Relaxed surfaces of AlFe2Co3 (P-3m1)

Miller indices refer to the conventional cell with roughly a = 4.0 Å, c = 4.9 Å. A slab's termination, or an adsorbate's site, needn't be the most stable one. Unless it was free, the lattice is the bulk crystal's, which may come from another functional.

A (10-12) slab (6 Al, 18 Co and 12 Fe atoms, net moment 61.3 μB), relaxed in r2SCAN:
36
Lattice="4.0023 0 0 0 8.5049 0 0 0 24.2541" pbc="T T F"
Al 0 2.862 7.033
Co 2.001 1.426 7.119
Fe 0 5.685 7.136
Co 2.001 7.099 7.131
Fe 0 0.041 7.194
Co 2.001 4.317 7.181
Al 2.001 0.032 9.125
Co 0 1.48 9.149
Fe 2.001 2.849 9.078
Co 0 4.276 9.11
Fe 2.001 5.716 9.125
Co 0 7.095 9.088
Fe 0 0.024 11.105
Co 2.001 1.458 11.122
Fe 0 2.896 11.146
Co 2.001 4.27 11.087
Al 0 5.705 11.127
Co 2.001 7.151 11.161
Fe 2.001 0.064 13.15
Co 0 1.442 13.093
Al 2.001 2.888 13.127
Fe 2.001 5.697 13.108
Co 0 7.134 13.132
Co 0 4.323 13.167
Al 0 0.056 15.13
Fe 0 2.877 15.129
Co 2.001 4.317 15.144
Co 2.001 7.113 15.105
Co 2.001 1.498 15.166
Fe 0 5.744 15.176
Fe 2.001 0.047 17.06
Co 0 1.494 17.123
Fe 2.001 2.907 17.118
Co 0 4.276 17.073
Co 0 7.167 17.135
Al 2.001 5.73 17.221

A (11-20) slab (6 Al, 18 Co and 12 Fe atoms, net moment 61.3 μB), relaxed in r2SCAN:
36
Lattice="4.9272 0 0 0 6.9322 0 0 0 24.1458" pbc="T T F"
Al 0 0 7.007
Co 2.464 0 7.133
Co 0.883 2.331 7.089
Fe 3.312 2.316 7.122
Fe 1.616 4.616 7.122
Co 4.044 4.601 7.089
Fe 1.604 1.151 9.056
Co 4.065 1.151 9.073
Al 0 3.466 9.075
Co 2.464 3.466 9.073
Co 0.862 5.781 9.073
Fe 3.323 5.781 9.056
Al 0 0 11.078
Co 2.464 0 11.074
Co 0.866 2.312 11.071
Fe 3.316 2.307 11.075
Fe 1.611 4.626 11.075
Co 4.061 4.62 11.071
Fe 1.611 1.159 13.07
Co 4.061 1.154 13.075
Al 0 3.466 13.068
Co 2.464 3.466 13.072
Co 0.866 5.778 13.075
Fe 3.316 5.773 13.07
Al 0 0 15.071
Co 2.464 0 15.072
Co 0.862 2.315 15.072
Fe 3.323 2.315 15.089
Fe 1.604 4.617 15.089
Co 4.065 4.617 15.072
Fe 1.616 1.15 17.024
Co 2.464 3.466 17.013
Fe 3.312 5.782 17.024
Co 4.044 1.135 17.057
Al 0 3.466 17.139
Co 0.883 5.797 17.057

A (21-30) slab (8 Al, 24 Co and 16 Fe atoms, net moment 82.6 μB), relaxed in r2SCAN with the first 20 atoms held:
48
Lattice="4.9272 0 0 0 10.5891 0 0 0 24.1838" pbc="T T F"
Fe 1.611 5.295 10.127
Co 4.061 5.295 10.127
Co 0.867 3.025 10.564
Fe 3.316 3.025 10.564
Al 0 0.756 11
Co 2.464 0.756 11
Fe 1.611 9.076 11.437
Co 4.061 9.076 11.437
Co 0.867 6.807 11.874
Fe 3.316 6.807 11.874
Al 0 4.538 12.31
Co 2.464 4.538 12.31
Fe 1.611 2.269 12.747
Co 4.061 2.269 12.747
Co 0.867 0 13.184
Fe 3.316 0 13.184
Al 0 8.32 13.62
Co 2.464 8.32 13.62
Fe 1.611 6.051 14.057
Co 4.061 6.051 14.057
Al 0.065 0.022 7.108
Co 2.53 10.534 7.206
Co 4.055 8.312 7.533
Fe 1.623 8.328 7.565
Co 0.876 6.068 7.954
Fe 3.319 6.07 7.995
Al 0.033 3.753 8.327
Co 2.504 3.798 8.439
Fe 1.584 1.526 8.794
Co 4.016 1.522 8.798
Co 0.89 9.83 9.28
Fe 3.347 9.836 9.268
Al 0.005 7.56 9.696
Co 2.467 7.566 9.693
Co 0.854 3.785 14.485
Fe 3.314 3.793 14.503
Co 2.451 1.511 14.916
Al 4.91 1.513 14.897
Fe 1.62 9.816 15.382
Co 4.082 9.814 15.414
Co 0.857 7.57 15.781
Fe 3.295 7.567 15.766
Co 2.457 5.278 16.182
Al 4.923 5.297 16.305
Fe 1.581 3.008 16.621
Co 4.026 2.99 16.643
Co 0.804 0.787 17.033
Fe 3.217 0.773 17.008

A (22-41) slab (11 Al, 33 Co and 22 Fe atoms, net moment 114.3 μB), relaxed in r2SCAN with the first 26 atoms held:
66
Lattice="6.9322 0 0 3.4661 10.0555 0 0 0 24.7565" pbc="T T F"
Co 5.777 8.41 10.33
Al 3.466 9.259 10.502
Co 4.621 0.053 10.674
Fe 2.311 0.782 10.823
Co 6.932 1.618 10.992
Fe 4.621 2.454 11.162
Co 2.311 3.183 11.31
Al 6.932 4.032 11.483
Co 4.621 4.881 11.655
Fe 2.311 5.611 11.803
Co 6.932 6.446 11.973
Fe 4.621 7.282 12.143
Co 9.243 8.012 12.291
Al 6.932 8.861 12.463
Co 4.621 9.71 12.636
Fe 5.777 0.384 12.784
Co 3.466 1.22 12.953
Fe 1.155 2.055 13.123
Co 5.777 2.785 13.271
Al 3.466 3.634 13.444
Co 8.088 4.483 13.616
Fe 5.777 5.212 13.764
Co 3.466 6.048 13.934
Fe 8.088 6.884 14.104
Co 5.777 7.613 14.252
Al 3.466 8.462 14.424
Co 7.082 2.363 7.241
Fe 4.724 3.239 7.355
Co 2.329 3.953 7.439
Al 6.951 4.84 7.51
Co 4.621 5.651 7.761
Fe 2.32 6.373 7.928
Co 6.93 7.225 8.119
Fe 4.646 8.066 8.259
Co 9.281 8.777 8.352
Al 6.934 9.668 8.486
Co 1.112 0.463 8.682
Fe 5.776 1.165 8.879
Co 3.48 2.018 9.014
Fe 1.189 2.854 9.216
Co 5.794 3.582 9.361
Al 3.472 4.426 9.539
Co 8.093 5.279 9.706
Fe 5.787 6.006 9.832
Co 3.47 6.843 10.006
Fe 8.093 7.694 10.163
Co 8.08 9.299 14.599
Fe 5.772 10.029 14.758
Co 6.924 0.822 14.916
Fe 4.603 1.65 15.081
Co 2.307 2.395 15.228
Al 6.929 3.238 15.361
Co 4.609 4.088 15.569
Fe 2.311 4.822 15.758
Co 6.934 5.642 15.92
Fe 4.608 6.489 16.034
Co 9.238 7.21 16.191
Al 6.91 8.035 16.456
Co 4.584 8.947 16.559
Fe 9.225 9.653 16.677
Co 3.468 0.43 16.802
Fe 1.141 1.275 16.996
Co 5.763 2.037 17.127
Al 3.442 2.838 17.407
Co 8.007 3.644 17.481
Fe 5.717 4.378 17.558

A (21-30) slab (8 Al, 24 Co and 16 Fe atoms, net moment 83.1 μB), relaxed in r2SCAN:
48
Lattice="4.9272 0 0 0 10.5891 0 0 0 24.1838" pbc="T T F"
Co 0.955 9.754 7.174
Fe 3.394 9.778 7.175
Al 0.018 7.51 7.432
Co 2.486 7.591 7.588
Fe 1.612 5.309 7.996
Co 4.052 5.287 7.974
Fe 3.301 3.031 8.399
Co 0.89 3.073 8.38
Co 2.454 0.753 8.79
Al 4.922 0.794 8.761
Fe 1.623 9.064 9.282
Co 4.092 9.078 9.266
Co 0.869 6.808 9.706
Fe 3.335 6.808 9.689
Co 2.463 4.537 10.125
Al 4.923 4.54 10.131
Fe 1.594 2.266 10.537
Co 4.045 2.27 10.542
Co 0.853 0.006 10.992
Fe 3.311 0 10.995
Al 0.013 8.316 11.46
Co 2.477 8.318 11.456
Co 4.064 6.05 11.884
Fe 1.617 6.056 11.878
Co 0.863 3.783 12.3
Fe 3.31 3.777 12.306
Co 2.45 1.515 12.728
Al 4.914 1.517 12.724
Fe 1.617 9.833 13.189
Co 4.074 9.827 13.191
Co 0.882 7.563 13.642
Fe 3.333 7.567 13.647
Al 0.004 5.293 14.053
Co 2.464 5.296 14.059
Fe 1.592 3.024 14.495
Co 4.058 3.025 14.478
Co 0.836 0.754 14.918
Fe 3.305 0.769 14.901
Al 0.005 9.039 15.423
Co 2.473 9.08 15.394
Fe 1.626 6.802 15.785
Co 4.037 6.759 15.803
Co 0.875 4.546 16.21
Fe 3.315 4.524 16.188
Co 2.441 2.242 16.596
Al 4.909 2.323 16.752
Fe 1.534 0.055 17.009
Co 3.972 0.079 17.01

A (31-40) slab (11 Al, 33 Co and 22 Fe atoms, net moment 114 μB), relaxed in r2SCAN:
66
Lattice="4.9272 0 0 0 14.4306 0 0 0 24.3941" pbc="T T F"
Fe 1.713 12.207 7.191
Co 4.123 12.195 7.167
Al 0.08 3.907 7.407
Co 2.548 3.84 7.528
Co 0.897 10.038 7.742
Fe 3.342 10.019 7.768
Co 4.079 1.659 8.043
Fe 1.638 1.657 8.065
Al 0.027 7.75 8.286
Co 2.496 7.798 8.39
Co 0.836 13.884 8.631
Fe 3.3 13.892 8.665
Co 4.003 5.557 8.942
Fe 1.574 5.561 8.95
Co 2.477 11.66 9.343
Al 0.016 11.661 9.364
Co 0.893 3.321 9.645
Fe 3.352 3.324 9.642
Fe 1.61 9.429 9.947
Co 4.068 9.434 9.962
Co 2.456 1.111 10.272
Al 4.918 1.102 10.272
Co 0.848 7.223 10.574
Fe 3.309 7.214 10.565
Fe 1.606 13.327 10.926
Co 4.054 13.322 10.931
Co 2.452 5 11.214
Al 4.912 5.003 11.205
Co 0.877 11.104 11.574
Fe 3.325 11.094 11.588
Fe 1.618 2.775 11.875
Co 4.073 2.773 11.883
Al 0 8.88 12.197
Co 2.464 8.88 12.197
Co 0.854 0.557 12.511
Fe 3.309 0.555 12.519
Fe 1.602 6.667 12.806
Co 4.05 6.657 12.82
Al 0.016 12.757 13.189
Co 2.475 12.761 13.18
Co 0.873 4.438 13.463
Fe 3.322 4.434 13.468
Fe 1.618 10.547 13.829
Co 4.079 10.538 13.82
Al 0.009 2.228 14.122
Co 2.471 2.219 14.122
Co 0.859 8.327 14.433
Fe 3.317 8.331 14.447
Co 4.035 0.01 14.749
Fe 1.575 0.007 14.753
Al 4.911 6.1 15.031
Co 2.451 6.1 15.051
Fe 3.354 12.199 15.444
Co 0.924 12.204 15.452
Fe 1.628 3.868 15.729
Co 4.091 3.876 15.763
Co 2.431 9.963 16.004
Al 4.901 10.01 16.108
Fe 3.289 1.673 16.329
Co 0.848 1.671 16.351
Fe 1.585 7.742 16.626
Co 4.03 7.723 16.652
Co 2.38 13.921 16.867
Al 4.847 13.854 16.987
Co 0.804 5.566 17.227
Fe 3.215 5.554 17.204

A (20-23) slab (9 Al, 27 Co and 18 Fe atoms, net moment 92.6 μB), relaxed in r2SCAN with the first 20 atoms held:
54
Lattice="4.0023 0 0 2.0012 14.326 0 0 0 24.6933" pbc="T T F"
Fe 2.001 6.509 10.471
Co 4.002 5.084 10.646
Fe 2.001 3.659 10.822
Co 4.002 2.308 11.077
Al 2.001 0.873 11.242
Co 2.001 13.765 11.408
Fe 4.002 12.414 11.663
Co 2.001 10.989 11.838
Fe 4.002 9.564 12.014
Co 2.001 8.213 12.269
Al 4.002 6.778 12.434
Co 2.001 5.344 12.6
Fe 4.002 3.993 12.855
Co 2.001 2.568 13.031
Fe 4.002 1.143 13.206
Co 4.002 14.118 13.461
Al 2.001 12.684 13.627
Co 4.002 11.249 13.792
Fe 2.001 9.898 14.047
Co 4.002 8.473 14.223
Co 4.002 1.58 7.153
Fe 2.001 0.208 7.361
Co 2.001 13.211 7.549
Al 4.002 11.771 7.605
Co 2.001 10.384 7.881
Fe 4.002 9.024 8.148
Co 2.001 7.591 8.287
Fe 4.002 6.203 8.502
Co 2.001 4.86 8.731
Al 4.002 3.41 8.847
Co 2.001 1.968 8.971
Fe 4.002 0.606 9.272
Co 4.002 13.48 9.462
Fe 2.001 12.064 9.636
Co 4.002 10.723 9.885
Al 2.001 9.294 10.062
Co 4.002 7.866 10.228
Fe 2.001 7.056 14.413
Co 4.002 5.697 14.646
Al 2.001 4.266 14.814
Co 4.002 2.832 14.982
Fe 2.001 1.479 15.228
Co 4.002 0.058 15.409
Fe 4.002 12.909 15.652
Co 2.001 11.591 15.788
Co 2.001 8.732 16.129
Al 4.002 10.211 16.097
Fe 4.002 7.386 16.369
Co 2.001 5.975 16.586
Fe 4.002 4.538 16.718
Co 2.001 3.162 16.992
Co 2.001 0.314 17.278
Al 4.002 1.767 17.251
Fe 2.001 13.252 17.452

A (21-32) slab (9 Al, 27 Co and 18 Fe atoms, net moment 93.7 μB), relaxed in r2SCAN:
54
Lattice="6.3479 0 0 -1.301 9.3091 0 0 0 23.4361" pbc="T T F"
Al 2.577 2.123 7.106
Co 0.597 0.665 7.232
Co 4.495 3.668 7.156
Fe 0.044 5.204 7.212
Co 1.976 6.722 7.201
Fe 3.837 8.353 7.169
Fe 4.998 1.592 8.234
Co 0.591 3.104 8.237
Fe 2.533 4.62 8.189
Co 4.362 6.212 8.208
Al -0.051 7.765 8.166
Co 1.882 9.282 8.188
Fe 1.274 1.034 9.407
Al 5.041 4.149 9.433
Co 0.624 5.692 9.385
Fe 2.476 7.257 9.416
Co 4.408 8.795 9.397
Co 3.107 2.618 9.451
Al 3.78 0.519 10.547
Co 5.71 2.059 10.544
Fe 5.057 6.724 10.539
Fe 1.209 3.646 10.576
Co 3.129 5.184 10.56
Co 0.549 8.294 10.569
Fe 6.302 0.029 11.731
Co 1.873 1.566 11.718
Fe 3.792 3.102 11.705
Co 5.634 4.688 11.741
Al 1.222 6.22 11.718
Co 3.158 7.752 11.695
Co 4.384 1.072 12.892
Al -0.034 2.612 12.889
Co 1.896 4.146 12.867
Fe 3.736 5.717 12.897
Co -0.684 7.256 12.876
Fe 1.236 8.795 12.86
Co 0.638 0.513 13.985
Fe 2.472 2.097 14.03
Co 4.385 3.646 14.039
Fe -0.031 5.183 14.02
Al 3.752 8.291 14.003
Co 1.821 6.748 14.051
Co 3.155 0.028 15.199
Fe 5.096 1.54 15.202
Co 0.563 3.159 15.248
Co 4.43 6.229 15.228
Fe -0.088 7.821 15.247
Al 2.496 4.676 15.27
Co 3.149 2.467 16.204
Co 0.469 5.718 16.235
Fe 2.401 7.236 16.224
Al 1.169 1.008 16.33
Fe 4.956 4.088 16.267
Co 4.298 8.772 16.28

A (11-24) slab (10 Al, 30 Co and 20 Fe atoms, net moment 104.6 μB), relaxed in r2SCAN:
60
Lattice="6.9322 0 0 0 9.3995 0 0 0 24.2264" pbc="T T F"
Fe 1.123 0.08 7.196
Co 1.272 4.977 7.195
Al 0.073 2.661 7.354
Co 0.014 7.279 7.456
Co 5.85 0.503 7.76
Fe 5.824 5.148 7.777
Fe 4.648 7.732 8.137
Co 4.656 3.053 8.173
Al 3.469 0.889 8.364
Co 3.47 5.53 8.409
Fe 2.33 3.417 8.746
Co 2.317 8.138 8.721
Co 1.162 1.33 9.172
Fe 1.182 6.065 9.194
Co 0.017 3.878 9.494
Al 0.002 8.572 9.521
Fe 5.777 1.741 9.815
Co 5.771 6.424 9.805
Fe 4.614 4.315 10.196
Co 4.617 9.027 10.209
Co 3.463 2.156 10.524
Al 3.458 6.862 10.523
Fe 2.317 0.013 10.857
Co 2.312 4.701 10.857
Fe 1.155 2.619 11.27
Co 1.154 7.328 11.298
Co 0.004 0.469 11.597
Al 6.926 5.172 11.597
Co 5.781 3.013 11.912
Fe 5.77 7.717 11.927
Fe 4.629 0.91 12.299
Co 4.617 5.614 12.315
Al 3.472 3.455 12.63
Co 3.462 8.158 12.629
Co 2.313 1.299 12.929
Fe 2.311 6.008 12.956
Co 1.154 3.926 13.37
Fe 1.149 8.614 13.37
Al 0.008 1.765 13.704
Co 0.003 6.471 13.702
Fe 5.784 4.312 14.03
Co 5.781 9 14.017
Co 4.627 2.203 14.421
Fe 4.621 6.886 14.411
Al 3.464 0.055 14.706
Co 3.449 4.749 14.732
Fe 2.285 2.562 15.032
Co 2.305 7.297 15.055
Co 1.149 0.489 15.506
Fe 1.136 5.21 15.48
Co 6.928 3.097 15.818
Al 6.93 7.738 15.862
Fe 5.75 0.895 16.09
Co 5.743 5.574 16.053
Fe 4.574 3.479 16.449
Co 4.548 8.124 16.467
Co 3.452 1.348 16.771
Al 3.394 5.966 16.873
Co 2.194 3.65 17.031
Fe 2.343 8.547 17.03

A (12-31) slab (9 Al, 27 Co and 18 Fe atoms, net moment 94.3 μB), relaxed in r2SCAN with the first 24 atoms held:
54
Lattice="6.3479 0 0 -0.0393 8.5048 0 0 0 24.9214" pbc="T T F"
Al 3.785 2.843 10.247
Fe 3.797 5.659 10.239
Fe 3.774 0.026 10.255
Co 1.851 1.452 10.892
Co 1.873 4.261 10.88
Co 1.895 7.07 10.868
Fe 6.297 2.863 11.521
Al 6.309 5.68 11.513
Fe -0.028 8.496 11.505
Co 4.458 1.402 12.134
Co 4.396 7.098 12.146
Co 4.374 4.289 12.158
Al 2.523 0.012 12.779
Fe 2.535 2.828 12.771
Fe 2.473 5.7 12.787
Co 0.611 1.43 13.412
Co 0.633 4.239 13.4
Co 0.55 7.126 13.424
Al 5.047 2.849 14.045
Fe 5.058 5.665 14.037
Fe 5.035 0.032 14.053
Co 3.113 1.458 14.69
Co 3.135 4.267 14.678
Co 3.157 7.076 14.666
Co 0.582 1.515 7.176
Co 0.876 4.234 7.189
Co 0.878 7.009 7.165
Al 5.1 5.67 7.649
Fe 5.1 8.492 7.745
Fe 5.08 2.876 7.763
Co 3.213 1.43 8.307
Co 3.085 4.326 8.287
Co 3.123 7.022 8.332
Al 1.297 0.024 8.997
Fe 1.305 2.801 8.988
Fe 1.214 5.685 9.03
Co 5.692 1.42 9.614
Co 5.72 4.234 9.604
Co 5.644 7.124 9.619
Fe 1.212 2.867 15.307
Al 1.218 5.686 15.285
Fe 1.238 8.499 15.288
Co 5.696 1.407 15.934
Co 5.613 4.3 15.96
Co 5.635 7.111 15.973
Al 3.768 0.027 16.649
Fe 3.785 2.824 16.604
Fe 3.712 5.678 16.579
Co 1.812 1.444 17.114
Co 1.874 4.244 17.141
Co 1.739 7.122 17.209
Fe 0.003 5.657 17.739
Fe 6.33 0.049 17.759
Al 6.316 2.863 17.797
